Relaxed structures: P63/mmc Ti(10-11) on R-3 CaSnO3(01-12)

4 cells of Ti(10-11) on 2 of CaSnO3(01-12), with [1-210] along [01-1-1]; the film is strained by +4.1% and +2.3% in the plane and −3.3% along its normal. The learned potential PET-MAD placed the film on the substrate, for up to three pairs of terminations. DFT then relaxed up to 6 Å on each side of the interface, with the rest of the substrate held and the rest of the film rigid, and the same atoms of each slab alone.

The interface (Ca20O60Sn20Ti48), relaxed in r2SCAN+rVV10:
148
Lattice="0 5.9958 0 -11.0071 0 0 0 0 46.08" pbc="T T F"
O -10.389 4.533 7.063
O -4.886 4.533 7.063
O -9.319 1.416 7.339
O -3.816 1.416 7.339
Ca -8.402 3.558 7.344
Ca -2.899 3.558 7.344
Sn -10.964 0.306 7.714
Sn -5.46 0.306 7.714
O -6.665 1.908 8.139
O -1.162 1.908 8.139
O -7.205 5.287 8.397
O -1.701 5.287 8.397
Sn -8.279 0.902 9.096
Sn -2.775 0.902 9.096
Ca -5.545 3.626 9.21
Ca -0.041 3.626 9.21
O -10.053 5.937 9.525
O -4.55 5.937 9.525
O -8.903 2.862 9.646
O -3.399 2.862 9.646
O -7.576 0.979 11.033
O -2.072 0.979 11.033
O -6.46 3.858 11.314
O -0.956 3.858 11.314
Ca -5.524 0.103 11.517
Ca -0.021 0.103 11.517
Sn -8.258 2.901 11.595
Sn -2.754 2.901 11.595
O -9.379 4.468 12.291
O -3.876 4.468 12.291
O -9.883 1.834 12.467
O -4.379 1.834 12.467
Sn -5.504 3.411 13.153
Sn 0 3.411 13.153
Ca -8.255 0.2 13.287
Ca -2.752 0.2 13.287
O -7.294 2.445 13.445
O -1.79 2.445 13.445
O -6.17 5.351 13.704
O -0.666 5.351 13.704
O -10.341 3.477 15.096
O -4.838 3.477 15.096
O -9.217 0.387 15.355
O -3.713 0.387 15.355
Ca -8.255 2.633 15.513
Ca -2.752 2.633 15.513
Sn -5.504 5.417 15.646
Sn 0 5.417 15.646
O -6.628 0.999 16.333
O -1.124 0.999 16.333
O -7.131 4.36 16.509
O -1.628 4.36 16.509
Sn -8.255 5.937 17.195
Sn -2.752 5.937 17.195
Ca -5.504 2.726 17.329
Ca 0 2.726 17.329
O -10.046 4.971 17.487
O -4.542 4.971 17.487
O -8.921 1.881 17.746
O -3.418 1.881 17.746
O -7.589 0.007 19.138
O -2.086 0.007 19.138
O -6.465 2.913 19.397
O -0.962 2.913 19.397
Ca -5.504 5.158 19.555
Ca 0 5.158 19.555
Sn -8.255 1.947 19.688
Sn -2.752 1.947 19.688
O -9.379 3.524 20.375
O -3.876 3.524 20.375
O -9.883 0.89 20.55
O -4.379 0.89 20.55
Sn -0.003 2.476 21.208
Sn -5.502 2.464 21.266
Ca -2.825 5.273 21.347
Ca -8.199 5.204 21.424
O -7.314 1.498 21.517
O -1.769 1.497 21.504
O -0.746 4.439 21.705
O -6.094 4.414 21.852
O -4.801 2.389 23.157
O -10.389 2.653 23.16
Ca -8.409 1.642 23.486
Ca -2.7 1.716 23.51
O -9.318 5.397 23.537
O -3.521 5.575 23.484
Sn -0.121 4.554 23.601
Sn -5.396 4.513 23.835
O -6.855 0.122 24.426
O -1.092 0.112 24.51
O -7.315 3.234 24.555
O -1.562 3.459 24.591
Ca -5.625 1.839 25.315
Sn -8.195 4.857 25.358
Sn -2.737 4.97 25.392
Ca -0.821 1.777 26.005
O -3.403 1.774 26.352
O -10.453 0.396 27.321
O -10.468 3.2 27.308
O -5.644 3.146 27.392
Ti -3.506 0.344 27.792
Ti -3.725 3.156 27.784
Ti -9.467 4.796 27.924
Ti -9.409 1.799 28.155
Ti -6.42 4.725 28.299
Ti -6.455 1.777 28.509
Ti -0.818 0.237 28.796
Ti -0.833 3.343 28.807
Ti -2.822 1.812 30.114
Ti -8.061 3.319 30.118
Ti -2.816 4.709 30.132
Ti -8.062 0.266 30.166
Ti -5.18 0.229 30.464
Ti -5.245 3.298 30.636
Ti -10.529 4.797 30.612
Ti -10.56 1.785 30.662
Ti -1.373 0.273 32.269
Ti -6.855 1.748 32.306
Ti -1.363 3.286 32.254
Ti -6.863 4.799 32.353
Ti -9.364 0.281 32.734
Ti -3.861 1.78 32.734
Ti -9.364 3.279 32.734
Ti -3.861 4.778 32.734
Ti -5.583 0.281 34.472
Ti -0.08 1.78 34.472
Ti -5.583 3.279 34.472
Ti -0.08 4.778 34.472
Ti -2.586 0.284 34.891
Ti -8.089 1.783 34.891
Ti -2.586 3.282 34.891
Ti -8.089 4.781 34.891
Ti -9.799 0.28 36.615
Ti -4.295 1.779 36.615
Ti -9.799 3.278 36.615
Ti -4.295 4.777 36.615
Ti -6.752 0.29 37.07
Ti -1.249 1.789 37.07
Ti -6.752 3.288 37.07
Ti -1.249 4.787 37.07
Ti -3.068 0.285 38.612
Ti -8.572 1.784 38.612
Ti -3.068 3.283 38.612
Ti -8.572 4.782 38.612
Ti -0.072 0.294 39.04
Ti -5.576 1.793 39.04
Ti -0.072 3.292 39.04
Ti -5.576 4.791 39.04

The strained slab of P63/mmc Ti(10-11) alone (Ti48), relaxed in r2SCAN+rVV10:
48
Lattice="0 5.9958 0 -11.0071 0 0 0 0 24" pbc="T T F"
Ti -3.916 0.315 6.501
Ti -9.42 1.814 6.501
Ti -3.916 3.313 6.501
Ti -9.42 4.812 6.501
Ti -0.851 0.312 6.942
Ti -6.354 1.811 6.942
Ti -0.851 3.31 6.942
Ti -6.354 4.809 6.942
Ti -8.183 0.314 8.537
Ti -2.679 1.813 8.537
Ti -8.183 3.312 8.537
Ti -2.679 4.811 8.537
Ti -5.151 0.312 8.967
Ti -10.654 1.811 8.967
Ti -5.151 3.31 8.967
Ti -10.654 4.809 8.967
Ti -1.323 0.312 10.713
Ti -6.826 1.811 10.713
Ti -1.323 3.31 10.713
Ti -6.826 4.809 10.713
Ti -9.336 0.312 11.128
Ti -3.833 1.811 11.128
Ti -9.336 3.31 11.128
Ti -3.833 4.809 11.128
Ti -5.555 0.312 12.867
Ti -0.051 1.811 12.867
Ti -5.555 3.31 12.867
Ti -0.051 4.809 12.867
Ti -2.558 0.315 13.286
Ti -8.061 1.814 13.286
Ti -2.558 3.313 13.286
Ti -8.061 4.812 13.286
Ti -9.771 0.311 15.01
Ti -4.267 1.81 15.01
Ti -9.771 3.309 15.01
Ti -4.267 4.808 15.01
Ti -6.724 0.321 15.465
Ti -1.221 1.82 15.465
Ti -6.724 3.319 15.465
Ti -1.221 4.818 15.465
Ti -3.04 0.316 17.006
Ti -8.544 1.815 17.006
Ti -3.04 3.314 17.006
Ti -8.544 4.812 17.006
Ti -0.044 0.325 17.435
Ti -5.548 1.824 17.435
Ti -0.044 3.323 17.435
Ti -5.548 4.822 17.435
